Relaxed surfaces of Al2V4O13 (C2/m)

Miller indices refer to the conventional cell with roughly a = 11.6 Å, b = 3.6 Å, c = 31.2 Å, beta = 101.0°. A slab's termination, or an adsorbate's site, needn't be the most stable one. Unless it was free, the lattice is the bulk crystal's, which may come from another functional.

A (11-1) slab (30 Al, 195 O and 60 V atoms), relaxed in r2SCAN with the first 74 atoms held:
285
Lattice="6.0845 0 0 -0.7091 30.8408 0 0 0 33.5986" pbc="T T F"
O 4.86 23.259 14.592
V 1.267 0.088 14.73
O 2.785 8.879 14.725
O 0.575 29.357 14.819
O 4.49 14.758 14.935
O 2.921 4.709 14.992
V 0.613 26.703 14.974
O 0.692 25.102 15.085
O 2.914 0.553 15.213
O 4.556 10.775 15.17
Al 0.58 23.127 15.156
O 4.427 6.844 15.342
Al 4.539 8.819 15.27
O 0.563 21.171 15.256
O 2.198 27.237 15.435
V 4.505 5.243 15.452
O 0.629 17.188 15.491
O 4.544 2.589 15.607
V 4.561 1.017 15.697
O 2.333 23.067 15.701
O 0.258 8.687 15.834
V 2.533 20.646 15.893
V 3.894 27.572 15.941
O 3.894 29.15 15.856
O 2.589 19.008 15.999
O 3.831 25.241 16.047
O 0.291 4.82 16.053
Al 2.454 17.132 16.058
V 3.882 23.633 16.149
O 2.44 15.125 16.162
O 0.365 0.606 16.302
O 4.067 21.175 16.338
O 2.501 11.142 16.395
O 4.214 16.983 16.609
O -0.281 27.194 16.551
V 4.393 14.601 16.793
O -0.24 23.071 16.785
O 4.46 12.966 16.902
O -0.398 19.164 16.947
Al -0.262 21.035 16.888
Al 4.324 11.095 16.96
O 4.302 9.06 17.063
V -0.332 17.529 17.055
O -0.152 15.147 17.239
O 4.343 4.936 17.298
O 4.406 0.684 17.546
O -0.005 10.956 17.51
O 1.561 20.988 17.454
V 0.179 8.497 17.699
O 1.622 17.006 17.687
O 0.231 6.889 17.802
O 1.472 13.122 17.85
Al 1.607 14.998 17.79
O 3.771 27.311 17.796
V 0.167 4.558 17.908
O 0.167 2.98 17.993
V 1.528 11.485 17.955
O 3.803 23.443 18.014
O 1.728 9.064 18.147
V 0.21 0.273 18.152
O -0.482 29.541 18.241
O 1.864 4.893 18.414
O 3.433 14.942 18.357
V -0.444 26.888 18.396
O -0.365 25.286 18.507
O 1.857 0.737 18.635
O 3.499 10.96 18.592
Al -0.477 23.311 18.578
Al 3.482 9.004 18.692
O 5.591 21.355 18.678
O 3.37 7.028 18.764
V 3.448 5.427 18.874
O 5.656 17.372 18.913
O 1.141 27.421 18.857
O 2.003 0.196 7.402
O 1.374 26.603 7.497
O 1.162 22.798 7.702
O 5.207 0.3 8.172
O 3.036 24.535 8.192
V 2.795 30.556 8.24
V 2.838 26.158 8.33
O 4.538 26.755 8.26
O 2.88 28.978 8.259
O 2.913 20.769 8.399
Al 2.841 22.654 8.389
O 4.625 22.441 8.536
O 2.926 16.855 8.59
O 0.824 2.201 8.744
V 0.807 0.648 8.761
O 4.768 18.674 8.87
V 0.114 26.948 8.905
O 0.197 28.525 8.898
V 4.584 20.329 9.134
V 0.145 23.076 9.066
O 0.026 24.709 9.079
O 4.724 14.87 9.27
Al 4.639 16.837 9.253
O 0.326 16.54 9.43
O 0.164 20.808 9.381
O 4.715 10.978 9.531
O 2.518 4.214 9.632
O 2.698 0.296 9.705
O 0.51 12.754 9.736
O 2.097 26.565 9.824
V 0.285 14.409 9.995
V 1.939 17.08 9.954
O 1.798 18.736 10.033
Al 1.866 20.567 9.991
O 2.003 22.59 9.966
O 0.414 8.992 10.164
Al 0.353 10.933 10.157
O 1.967 14.925 10.245
O 2.193 6.885 10.374
O 2.127 10.599 10.384
O 0.237 4.875 10.578
O 0.506 0.244 10.667
O 3.824 20.473 10.666
V 2.015 5.119 10.807
O 3.821 16.659 10.845
V 2.08 8.562 10.853
V 3.752 11.182 10.915
Al 3.672 14.665 10.866
O -0.089 26.782 10.874
O 3.567 12.831 10.95
O 3.783 8.953 11.095
O -0.125 22.973 11.111
V 1.629 30.601 11.446
O 5.654 14.519 11.534
O 1.637 29.024 11.463
O 3.798 4.947 11.687
Al 1.657 22.86 11.731
V 1.681 26.393 11.661
Al 5.467 8.741 11.759
O 5.638 10.728 11.755
O 1.668 20.891 11.81
O 1.773 24.793 11.793
O 3.977 0.249 11.916
V 5.383 5.278 12.043
O 5.471 6.926 11.962
O 1.692 16.985 12.037
O 5.568 2.351 12.053
O 3.285 26.947 12.067
V 5.645 0.792 12.217
O 3.429 22.746 12.258
O 5.004 28.862 12.303
O 1.456 8.556 12.399
V 4.996 27.29 12.448
O 1.446 4.693 12.637
Al 3.509 16.942 12.632
O 3.651 18.802 12.649
V 3.596 20.44 12.563
V 4.999 23.358 12.647
O 4.921 24.964 12.556
O 3.52 14.932 12.695
O 1.431 0.417 12.884
O 3.545 11.003 12.938
O 5.139 20.947 12.969
O 0.799 26.971 13.126
O 5.282 16.743 13.164
V 5.438 14.449 13.447
O 0.828 22.811 13.355
O 5.508 12.814 13.517
O 0.671 18.955 13.514
Al 0.806 20.815 13.468
O 5.381 8.958 13.588
Al 5.362 10.951 13.553
V 0.763 17.315 13.556
O 0.908 14.965 13.838
O 5.408 4.788 13.872
O 2.618 20.802 14.043
O 5.487 0.516 14.114
O 1.055 10.783 14.073
O 1.264 6.773 14.344
V 1.214 8.367 14.34
O 2.689 16.793 14.261
O 4.855 27.117 14.336
V 1.227 4.36 14.36
O 2.532 12.959 14.424
Al 2.663 14.82 14.36
O 1.21 2.779 14.47
V 2.605 11.318 14.486
V 3.521 1.24 19.034
O 3.502 2.816 18.958
O 1.27 23.21 19.119
O 5.277 8.87 19.264
O 1.525 19.176 19.424
V 1.454 20.819 19.366
O 2.849 29.34 19.364
O 5.289 5.003 19.521
Al 1.397 17.316 19.488
V 2.839 23.751 19.505
O 2.771 25.343 19.491
V 2.836 27.764 19.481
O 1.37 15.34 19.587
O 5.365 0.791 19.76
O 1.437 11.326 19.802
O 3.008 21.348 19.778
O 3.151 17.168 20.008
O 4.739 27.337 19.97
O 3.381 13.177 20.337
V 3.294 14.819 20.295
O 4.638 19.319 20.331
Al 4.785 21.183 20.297
O 4.762 23.175 20.259
Al 3.247 11.316 20.381
V 4.706 17.684 20.401
O 3.225 9.32 20.495
O 3.252 5.132 20.724
O 4.86 15.39 20.686
O 3.232 0.901 20.839
O 4.997 11.188 20.881
O 0.515 21.131 20.914
V 5.134 8.764 21.208
O 0.406 13.333 21.19
Al 0.549 15.194 21.216
O 0.538 17.202 21.153
O 2.626 27.426 21.212
O 5.217 7.16 21.303
V 0.456 11.695 21.281
V 5.136 4.801 21.407
O 2.6 23.585 21.448
O 5.131 3.229 21.56
O 0.617 9.383 21.595
V 5.143 0.439 21.696
O 4.434 29.712 21.718
O 0.763 5.149 21.795
O 2.365 15.153 21.81
V 4.767 26.861 21.804
O 4.688 25.212 21.88
O 2.269 7.328 22.025
O 2.378 11.24 22.035
Al 2.389 9.27 22.118
O 4.506 21.409 22.094
Al 4.679 23.399 22.087
V 2.363 5.73 22.18
O 0.265 27.204 22.164
O 0.734 0.8 22.276
V 2.456 1.385 22.332
O 4.488 17.616 22.313
O 2.377 2.965 22.446
O 4.166 9.148 22.744
O 0.276 23.183 22.754
O 0.489 19.309 22.901
V 0.307 20.959 22.939
O 4.127 5.327 22.975
O 0.234 15.478 23.003
Al 0.382 17.475 22.981
V 1.979 23.584 22.995
V 2.056 27.031 23.038
O 3.973 0.833 23.099
O 0.225 11.671 23.177
O 3.834 27.247 23.275
O 1.931 21.54 23.47
O 1.861 25.26 23.474
O 2.087 17.212 23.601
Al 3.704 21.209 23.692
O 3.645 23.151 23.681
Al 2.171 11.579 23.849
O 2.249 13.409 23.808
O 2.038 9.543 23.884
V 2.112 15.064 23.897
V 3.77 17.729 23.852
O 1.963 5.606 24.023
O 3.547 19.384 24.109
O 1.581 27.966 24.202
O 5.426 21.163 24.321
O 3.875 11.34 24.447
O 3.726 15.602 24.421
Al 5.497 15.304 24.596
O 5.415 17.269 24.578
V 5.537 11.813 24.706
O 4.024 7.433 24.806
V 3.89 9.07 24.788
V 3.887 5.198 24.938
O 3.728 3.646 24.998
O 5.36 13.468 24.979
O 5.489 9.736 25.313
O 1.125 15.284 25.261
O 1.134 11.383 25.441
O 5.618 5.312 25.545
V 1.167 6.036 25.5
Al 1.192 9.51 25.462
O 0.948 7.654 25.671
O 2.875 9.357 26.147
O 2.581 5.546 26.363

A (100) slab (12 Al, 78 O and 24 V atoms), relaxed in r2SCAN with the first 61 atoms held:
114
Lattice="3.5863 0 0 0 31.3759 0 0 0 28.9012" pbc="T T F"
O 0 4.907 11.624
O 0 15.334 11.62
O 1.793 17.155 11.574
O 1.793 27.581 11.571
O 1.793 6.969 11.696
V 1.793 5.378 11.922
Al 1.793 15.184 11.974
Al 0 23.602 11.991
O 0 11.405 12.321
O 1.793 23.519 12.318
O 0 0.713 12.374
O 1.793 2.762 12.391
O 0 21.683 12.384
O 1.793 13.37 12.471
V 1.793 1.212 12.675
V 1.793 11.748 12.727
Al 1.793 21.523 12.731
O 1.793 9.325 12.987
O 0 17.754 13.079
O 0 27.931 13.106
O 1.793 19.714 13.229
O 1.793 29.917 13.15
V 1.793 18.092 13.474
V 1.793 28.366 13.453
O 1.793 5.196 13.647
O 1.793 15.712 13.747
O 0 24.123 13.814
O 1.793 26.089 13.964
V 1.793 24.497 14.22
O 1.793 11.56 14.399
O 1.793 1.112 14.451
O 1.793 22.041 14.502
V 1.793 9.103 14.681
O 1.793 7.512 14.937
O 0 9.478 15.088
O 1.793 17.889 15.154
O 1.793 28.404 15.254
V 1.793 5.235 15.448
V 1.793 15.509 15.427
O 1.793 13.887 15.672
O 1.793 3.684 15.751
O 0 5.67 15.796
O 0 15.847 15.822
O 1.793 24.276 15.914
V 1.793 1.013 16.226
Al 1.793 12.077 16.17
V 1.793 21.853 16.174
O 1.793 20.231 16.43
O 0 1.512 16.527
O 0 11.918 16.518
O 1.793 30.839 16.51
O 1.793 10.081 16.583
O 0 22.195 16.58
Al 0 9.999 16.91
Al 1.793 18.416 16.928
V 1.793 28.223 16.979
O 1.793 26.632 17.206
O 1.793 6.019 17.33
O 1.793 16.446 17.327
O 0 18.267 17.281
O 0 28.694 17.278
O 0 8.775 7.563
O 0 14.742 8.224
O 0 3.505 8.542
O 0 6.22 8.556
V 0 7.972 8.9
O 0 21.059 8.998
O 0 31.368 8.962
O 1.793 8.111 9.423
V 0 4.723 9.508
O 0 27.159 9.533
O 0 12.454 9.587
V 0 14.173 9.68
O 1.793 4.747 10.057
O 1.793 14.554 10.19
O 0 18.758 10.343
V 0 20.476 10.448
Al 0 10.983 10.545
V 0 31.087 10.541
O 0 9.046 10.704
O 0 29.466 10.743
O 1.793 10.757 10.781
O 1.793 0.318 10.939
O 1.793 20.857 10.96
V 0 27.02 11.098
Al 1.793 8.824 11.203
Al 0 17.287 11.315
O 0 25.281 11.305
Al 0 16.315 17.582
V 0 6.647 17.737
O 0 8.371 17.67
Al 1.793 24.78 17.686
O 1.793 12.739 17.943
O 1.793 22.859 18.134
O 0 24.571 18.216
V 0 2.122 18.299
O 0 3.673 18.3
O 1.793 1.589 18.362
Al 0 22.622 18.355
V 0 13.124 18.451
O 0 14.84 18.557
O 1.793 19.048 18.712
O 1.793 28.879 18.825
V 0 19.429 19.218
O 0 6.306 19.268
O 0 21.148 19.313
V 0 28.908 19.343
O 1.793 25.536 19.482
O 0 12.539 19.903
V 0 25.667 19.992
O 0 30.215 20.221
O 0 27.446 20.326
O 0 18.86 20.675
O 0 24.889 21.344

A (10-1) slab (24 Al, 156 O and 48 V atoms), relaxed in r2SCAN with the first 90 atoms held:
228
Lattice="7.1725 0 0 0 31.3058 0 0 0 25.9993" pbc="T T F"
V 0 3.475 11.028
V 3.586 3.475 11.028
O 1.793 14.274 11.146
O 5.379 14.274 11.146
O 0 12.135 11.222
O 3.586 12.135 11.222
V 1.793 22.904 11.188
V 5.379 22.904 11.188
O 0 5.782 11.383
O 3.586 5.782 11.383
Al 0 14.006 11.42
Al 3.586 14.006 11.42
O 0 26.508 11.402
O 3.586 26.508 11.402
O 1.793 3.753 11.51
O 5.379 3.753 11.51
Al 1.793 16.255 11.492
Al 5.379 16.255 11.492
O 1.793 24.479 11.53
O 5.379 24.479 11.53
V 0 7.357 11.725
V 3.586 7.357 11.725
O 1.793 18.126 11.69
O 5.379 18.126 11.69
O 0 15.987 11.767
O 3.586 15.987 11.767
V 1.793 26.786 11.884
V 5.379 26.786 11.884
V 1.793 19.729 12.043
V 5.379 19.729 12.043
O 1.793 7.558 12.24
O 5.379 7.558 12.24
O 1.793 28.341 12.168
O 5.379 28.341 12.168
O 0 30.646 12.237
O 3.586 30.646 12.237
O 0 9.747 12.357
O 3.586 9.747 12.357
O 0 19.9 12.546
O 3.586 19.9 12.546
O 1.793 22.08 12.685
O 5.379 22.08 12.685
V 1.793 31.001 12.699
V 5.379 31.001 12.699
O 1.793 1.242 13
O 5.379 1.242 13
O 0 3.519 13.067
O 3.586 3.519 13.067
O 0 13.851 13.264
O 3.586 13.851 13.264
O 1.793 15.996 13.387
O 5.379 15.996 13.387
V 1.793 3.849 13.517
V 5.379 3.849 13.517
O 1.793 26.165 13.575
O 5.379 26.165 13.575
O 1.793 5.413 13.886
O 5.379 5.413 13.886
O 0 7.574 13.852
O 3.586 7.574 13.852
V 0 16.167 13.878
V 3.586 16.167 13.878
Al 1.793 7.378 14.126
Al 5.379 7.378 14.126
Al 0 9.583 14.195
Al 3.586 9.583 14.195
O 0 17.766 14.241
O 3.586 17.766 14.241
O 1.793 19.908 14.171
O 5.379 19.908 14.171
O 1.793 30.261 14.316
O 5.379 30.261 14.316
O 0 11.45 14.391
O 3.586 11.45 14.391
Al 0 19.633 14.437
Al 3.586 19.633 14.437
O 1.793 9.308 14.461
O 5.379 9.308 14.461
Al 1.793 21.838 14.506
Al 5.379 21.838 14.506
O 1.793 23.803 14.746
O 5.379 23.803 14.746
V 0 13.05 14.754
V 3.586 13.05 14.754
O 0 21.642 14.78
O 3.586 21.642 14.78
O 1.793 3.051 15.057
O 5.379 3.051 15.057
V 1.793 25.367 15.115
V 5.379 25.367 15.115
O 0 5.321 5.689
V 0 5.147 7.241
O 1.952 4.664 7.342
O 5.22 4.664 7.342
O 1.792 14.966 7.612
O 5.381 14.966 7.612
O 0 17.033 7.631
O 3.586 17.029 7.629
V 3.586 5.029 7.884
O 0 6.699 7.88
O 3.586 27.081 7.863
O 1.799 8.876 7.988
O 5.373 8.876 7.988
O 0 27.121 7.967
O 3.586 6.685 8.072
V 1.794 17.208 8.134
V 5.379 17.208 8.134
O 1.79 12.406 8.317
O 5.383 12.406 8.317
O 1.797 18.893 8.268
O 5.375 18.893 8.268
O 0 21.095 8.3
O 3.586 21.106 8.297
Al 0 8.431 8.403
Al 3.586 8.451 8.438
Al 1.792 10.616 8.584
Al 5.381 10.616 8.584
O 0 10.4 8.742
O 3.586 10.413 8.749
Al 1.797 20.671 8.696
Al 5.376 20.671 8.696
O 0 24.617 8.685
O 3.586 31.16 8.682
O 3.586 24.663 8.779
V 1.793 13.998 8.902
V 5.38 13.998 8.902
Al 0 22.854 8.908
Al 3.586 22.873 8.919
O 1.795 22.623 9.06
O 5.377 22.623 9.06
O 0 29.773 9.071
V 3.586 26.319 9.239
V 0 26.233 9.255
O 0 1.18 9.39
O 3.586 4.177 9.409
O 0 3.965 9.495
O 0 14.157 9.5
O 3.586 14.155 9.498
O 1.794 16.602 9.685
O 5.379 16.602 9.685
O 3.586 28.858 9.839
O 1.786 26.582 9.873
O 5.386 26.582 9.873
V 3.586 30.456 10.12
O 0 8.207 10.218
O 3.586 8.252 10.245
V 0 30.854 10.197
O 1.791 10.383 10.415
O 5.382 10.383 10.415
O 1.794 20.453 10.532
O 5.378 20.453 10.532
O 0 1.727 10.683
O 3.586 1.926 10.723
O 3.586 22.65 10.743
O 0 22.653 10.738
O 1.787 30.854 10.752
O 5.386 30.854 10.752
V 0 10.531 10.88
V 3.586 10.529 10.881
O 1.794 13.241 15.229
O 5.379 13.241 15.229
O 0 15.382 15.396
O 3.586 15.377 15.394
O 1.67 27.905 15.544
O 5.502 27.905 15.544
O 0 25.654 15.604
O 3.586 25.7 15.629
V 1.783 29.457 15.815
V 5.39 29.457 15.815
O 1.793 7.03 15.983
O 5.379 7.03 15.983
O 0 9.533 16.116
O 3.586 9.533 16.116
O 0 19.444 16.287
O 3.586 19.386 16.286
O 0 29.904 16.441
O 1.803 21.753 16.478
O 5.37 21.753 16.478
O 3.586 29.579 16.45
O 0 3.955 16.627
O 3.586 3.963 16.621
V 1.793 9.725 16.666
V 5.379 9.725 16.666
V 1.794 3.555 16.848
V 5.379 3.555 16.848
O 0 13.294 16.937
O 3.586 13.296 16.944
V 0 21.679 17.004
V 3.586 21.833 17.014
Al 1.792 13.094 17.054
Al 5.38 13.094 17.054
O 1.781 25.384 17.1
O 5.392 25.384 17.1
O 1.794 11.309 17.248
O 5.379 11.309 17.248
Al 0 15.249 17.205
Al 3.586 15.241 17.204
V 3.586 25.294 17.439
V 1.793 6.779 17.628
V 5.379 6.779 17.628
O 1.79 14.854 17.64
O 5.382 14.854 17.64
O 3.586 17.029 17.598
O 0 17.055 17.584
V 0 25.089 17.558
O 1.8 2.238 17.712
O 5.372 2.238 17.712
O 0 23.342 17.652
O 3.586 23.556 17.666
V 0 18.712 17.814
V 3.586 18.685 17.804
O 1.794 5.119 17.958
O 5.378 5.119 17.958
O 1.793 8.837 18.025
O 5.38 8.837 18.025
O 0 6.986 18.077
O 3.586 6.987 18.077
V 3.586 28.503 18.081
O 1.814 28.974 18.206
O 5.358 28.974 18.206
O 1.801 18.858 18.328
O 5.372 18.858 18.328
V 0 29.539 18.275
O 0 20.829 18.381
O 3.586 20.967 18.356
O 3.586 26.782 18.473
O 0 25.797 18.975
O 0 30.873 19.063

A (31-2) slab (24 Al, 156 O and 48 V atoms), relaxed in r2SCAN with the first 91 atoms held:
228
Lattice="7.9211 0 0 -1.3565 30.8191 0 0 0 25.9254" pbc="T T F"
O 5.969 16.891 10.83
O 5.684 8.38 10.895
O 0.516 8.636 10.989
V 3.375 14.242 10.976
O 5.709 4.51 11.068
O 3.304 8.695 11.124
Al 3.321 10.732 11.061
O 3.426 12.606 11.086
O 0.62 4.464 11.247
O 5.766 0.294 11.283
O 3.336 4.569 11.313
O 0.615 0.304 11.402
O 3.384 0.314 11.522
O 4.458 26.859 11.492
O -0.747 26.964 11.558
O 4.368 18.822 11.718
Al 4.473 20.696 11.743
O 4.489 22.733 11.68
O 2.085 26.918 11.737
V 4.419 17.186 11.829
O -0.643 22.792 11.815
O 2.11 23.048 11.909
O 1.825 14.537 11.974
O 4.557 14.804 12.048
Al -0.55 16.855 12.13
V -0.49 20.372 12.051
O 1.777 6.617 12.235
Al 1.863 8.595 12.238
O 1.876 10.552 12.175
O -0.561 14.846 12.197
O -0.447 18.734 12.154
O 4.67 10.612 12.315
V 1.837 5.015 12.352
O 7.407 10.861 12.395
O 1.867 2.36 12.482
V 4.812 8.153 12.541
V 1.879 0.787 12.555
O 4.851 6.545 12.639
O 4.802 2.633 12.745
V 4.802 4.212 12.684
O 0.556 28.897 12.69
O 0.507 24.984 12.796
V 0.556 27.318 12.751
V 0.547 23.376 12.894
V 3.479 30.743 12.88
O 5.873 20.669 13.041
O 3.492 29.169 12.953
O 0.688 20.918 13.12
V 3.521 26.514 13.083
O 5.92 16.683 13.238
Al 3.496 22.935 13.197
O 3.581 24.913 13.2
O 5.805 12.796 13.281
Al 5.908 14.674 13.305
O 3.483 20.977 13.26
V 5.848 11.158 13.384
O 0.801 16.725 13.387
O 3.248 8.482 13.526
O 3.533 16.992 13.461
O 6.001 8.737 13.62
V 0.939 14.343 13.606
O 3.273 4.612 13.698
Al 0.886 10.834 13.692
O 0.99 12.708 13.717
O 0.869 8.797 13.755
O 3.33 0.396 13.913
O 6.106 4.565 13.877
O 0.901 4.671 13.944
O 6.1 0.406 14.033
O 2.022 26.96 14.122
O 0.949 0.416 14.152
O 4.738 27.066 14.188
O 1.932 18.923 14.349
O 2.054 22.834 14.311
Al 2.037 20.797 14.374
O 4.842 22.894 14.446
O -0.351 27.019 14.368
V 1.983 17.287 14.459
O -0.326 23.149 14.54
O -0.61 14.638 14.605
O 2.121 14.906 14.679
V 4.996 20.473 14.681
O 7.361 10.653 14.805
O 4.924 14.947 14.828
Al 4.935 16.956 14.761
O 5.039 18.835 14.784
O 7.262 6.718 14.866
Al 7.348 8.696 14.869
O 2.235 10.713 14.945
V 7.323 5.116 14.983
O 4.971 10.962 15.025
O 0.356 30.77 6.452
O 1.834 5.989 6.775
O 1.77 2.716 6.983
V 1.854 7.651 7.278
O 0.775 24.136 7.483
V 1.745 4.286 7.617
V 1.762 0.904 7.712
O 5.849 12.477 8.007
O 5.927 16.012 7.99
O 0.491 20.648 7.957
O 0.539 8.128 8.06
O 3.167 8.192 8.09
Al 0.504 22.505 8.105
O 0.513 16.863 8.255
O 0.402 4.415 8.55
O 5.867 8.878 8.457
V 5.819 14.169 8.522
O 3.063 4.393 8.613
O 3.142 0.497 8.679
O 0.42 0.613 8.707
Al 5.782 10.748 8.725
V 1.038 25.347 8.728
O 2.155 26.643 8.686
O 5.8 4.537 8.753
O 2.101 22.12 8.798
O 6.576 18.703 8.852
O 5.82 0.459 8.973
O 6.935 22.356 9.014
V 6.925 17.025 9.052
O 2.228 18.669 9.112
Al 6.972 20.456 9.165
O -0.444 26.006 9.168
O 4.772 26.782 9.213
V 1.828 20.261 9.337
O 4.443 14.31 9.406
O 4.354 23.242 9.394
O 7.102 14.428 9.51
Al 1.824 16.696 9.547
O 4.308 6.559 9.609
Al 4.366 8.543 9.582
O 4.349 10.439 9.608
O 7.251 10.544 9.597
O 1.988 14.876 9.624
V 4.45 4.922 9.719
O 7.272 6.635 9.772
O 1.912 10.782 9.803
V 4.422 0.866 9.932
V 7.172 8.229 9.863
O 1.829 24.351 9.893
O 4.366 2.47 9.956
O 3.107 28.831 9.952
O 6.007 29.22 9.987
O 7.212 2.545 10.128
V 7.199 4.106 10.071
V 3.214 27.285 10.108
V 5.903 30.792 10.129
V 2.973 22.915 10.236
O 0.46 20.344 10.409
O 3.116 20.903 10.447
V 6.005 26.325 10.406
Al 5.943 22.892 10.513
O 0.392 16.677 10.601
O 5.916 20.822 10.599
V 0.545 11.058 10.716
Al 0.518 14.501 10.719
O 3.256 16.739 10.677
O 5.938 24.719 10.701
O 0.451 12.71 10.751
V 2.379 8.522 15.19
V 7.378 0.659 15.324
V 2.126 4.179 15.385
O 6.042 25.02 15.412
V 6.071 27.37 15.386
O 6.024 28.936 15.369
O 1.001 28.964 15.449
O 7.262 2.219 15.521
O 2.239 2.625 15.464
O 3.376 6.992 15.493
V 6.069 23.44 15.544
V 0.971 30.583 15.511
O 3.473 20.754 15.715
O 6.181 20.935 15.8
Al 0.987 23.243 15.785
O 0.981 25.079 15.751
V 0.913 26.728 15.756
O 3.428 16.865 15.874
O 1.135 20.957 15.919
O 0.976 8.296 16.034
V 3.547 11.243 16.044
O 3.348 12.897 16.012
Al 3.454 14.793 16.042
O 6.196 16.955 16.131
O 0.985 17.317 16.073
O 0.571 4.609 16.247
V 6.284 14.397 16.249
O 5.718 5.397 16.262
O 6.524 12.761 16.325
O 6.356 9.029 16.38
Al 6.408 10.918 16.373
O 0.945 0.159 16.463
O 3.32 9.292 16.49
V 4.269 6.073 16.682
O -0.457 27.05 16.71
O 3.179 4.734 16.796
O 4.931 26.819 16.841
O 2.274 30.791 16.769
O 4.971 30.784 16.761
Al -0.315 20.977 16.945
O -0.445 22.801 16.883
O 2.297 26.988 16.93
O 2.339 23.383 16.973
V -0.428 17.424 17.113
O 4.994 23.399 17.15
O 4.902 14.649 17.182
Al 4.869 8.936 17.26
O -0.452 15.162 17.309
Al 2.348 17.195 17.331
O -0.657 19.052 17.349
O 4.887 10.763 17.474
O 2.454 15.353 17.51
V 2.469 20.603 17.454
O 2.768 18.919 17.704
V 3.656 30.331 17.741
O 2.321 11.472 17.848
O 4.536 7.314 17.891
O -0.285 11.121 17.867
V 3.665 26.892 17.888
V 3.606 23.485 18.01
Al 0.945 15.093 18.303
O 0.99 20.839 18.258
O 0.789 16.904 18.532
O 3.471 21.668 18.481
O 3.738 28.489 18.488
V 0.977 11.813 18.656
O 3.589 25.152 18.693
O 5.017 0.412 19.035
O 0.858 13.485 19.071

A (20-3) slab (12 Al, 78 O and 24 V atoms), relaxed in r2SCAN with the first 50 atoms held:
114
Lattice="3.5863 0 0 -1.7931 32.8522 0 0 0 27.8762" pbc="T T F"
O 0 18.001 11.608
V 0 1.01 11.703
O 1.793 28.948 11.723
V 1.793 12 11.787
Al 1.793 24.525 11.886
V 1.793 8.724 12.077
O 0 24.284 12.122
O 0 2.481 12.268
O 1.793 13.517 12.414
O 1.793 26.418 12.465
O 0 8.832 12.619
O 1.793 4.712 12.73
O 0 15.637 12.711
Al 1.793 15.326 12.935
O 1.793 10.968 13.116
V 1.793 27.894 13.101
O 0 0 13.166
V 0 4.958 13.231
O 0 21.884 13.216
Al 0 17.527 13.397
O 1.793 17.215 13.62
O 0 28.141 13.601
O 1.793 24.02 13.713
O 0 6.434 13.867
O 0 19.335 13.918
O 1.793 30.372 14.064
O 1.793 8.568 14.209
V 0 24.128 14.255
Al 0 8.327 14.445
V 0 20.852 14.544
O 0 3.904 14.608
V 1.793 31.842 14.629
O 1.793 14.852 14.723
Al 1.793 10.487 14.897
O 0 25.619 14.866
O 0 10.169 15.111
O 1.793 20.933 15.07
O 1.793 27.639 15.093
O 0 32.111 15.146
O 0 16.942 15.218
O 1.793 12.291 15.415
O 0 1.517 15.615
O 0 23.056 15.586
V 0 27.83 15.616
V 1.793 17.025 15.731
V 1.793 13.803 16.051
V 0 2.998 16.166
O 0 7.772 16.196
O 0 29.311 16.167
O 1.793 18.537 16.367
O 0 6.915 7.199
V 1.793 7.135 7.777
O 1.793 8.714 8.235
O 0 25.963 8.19
O 0 10.848 8.643
V 1.793 26.202 8.796
Al 1.793 10.412 9.032
O 1.793 6.156 9.124
O 1.793 27.772 9.212
O 0 16.906 9.281
Al 0 12.509 9.542
O 1.793 12.235 9.624
O 0 14.288 9.618
O 0 29.646 9.642
O 1.793 18.938 9.711
O 1.793 3.728 10.029
V 1.793 29.781 10.134
O 1.793 25.291 10.185
V 0 18.996 10.255
V 0 15.79 10.445
O 1.793 31.326 10.537
O 1.793 9.82 10.738
V 1.793 5.115 10.756
O 0 20.588 10.785
O 1.793 15.802 11.049
O 1.793 0.829 11.169
O 0 5.298 11.232
O 1.793 22.741 11.192
O 0 11.921 11.283
O 1.793 7.248 11.45
Al 0 22.324 11.454
O 0 13.883 16.539
O 1.793 31.485 16.621
O 1.793 3.136 16.679
O 0 20.655 16.749
O 1.793 9.997 16.775
O 0 5.212 17.011
Al 1.793 20.383 16.961
O 1.793 15.967 17.086
V 0 31.715 17.114
O 0 26.838 17.152
Al 0 22.539 17.296
V 0 10.004 17.391
V 0 6.747 17.552
O 1.793 22.169 17.654
O 1.793 0.252 17.825
O 1.793 6.821 18.128
O 0 24.307 18.069
O 0 11.514 18.21
O 1.793 13.564 18.18
Al 0 13.288 18.284
O 0 8.906 18.559
V 0 25.879 18.554
O 0 30.567 18.555
O 1.793 19.579 18.714
Al 1.793 15.392 18.818
O 1.793 26.001 19.095
O 0 14.928 19.186
O 1.793 17.048 19.618
O 0 28.069 19.564
V 0 29.61 19.978
V 1.793 18.647 20.059
O 1.793 29.865 20.55
O 0 18.863 20.661
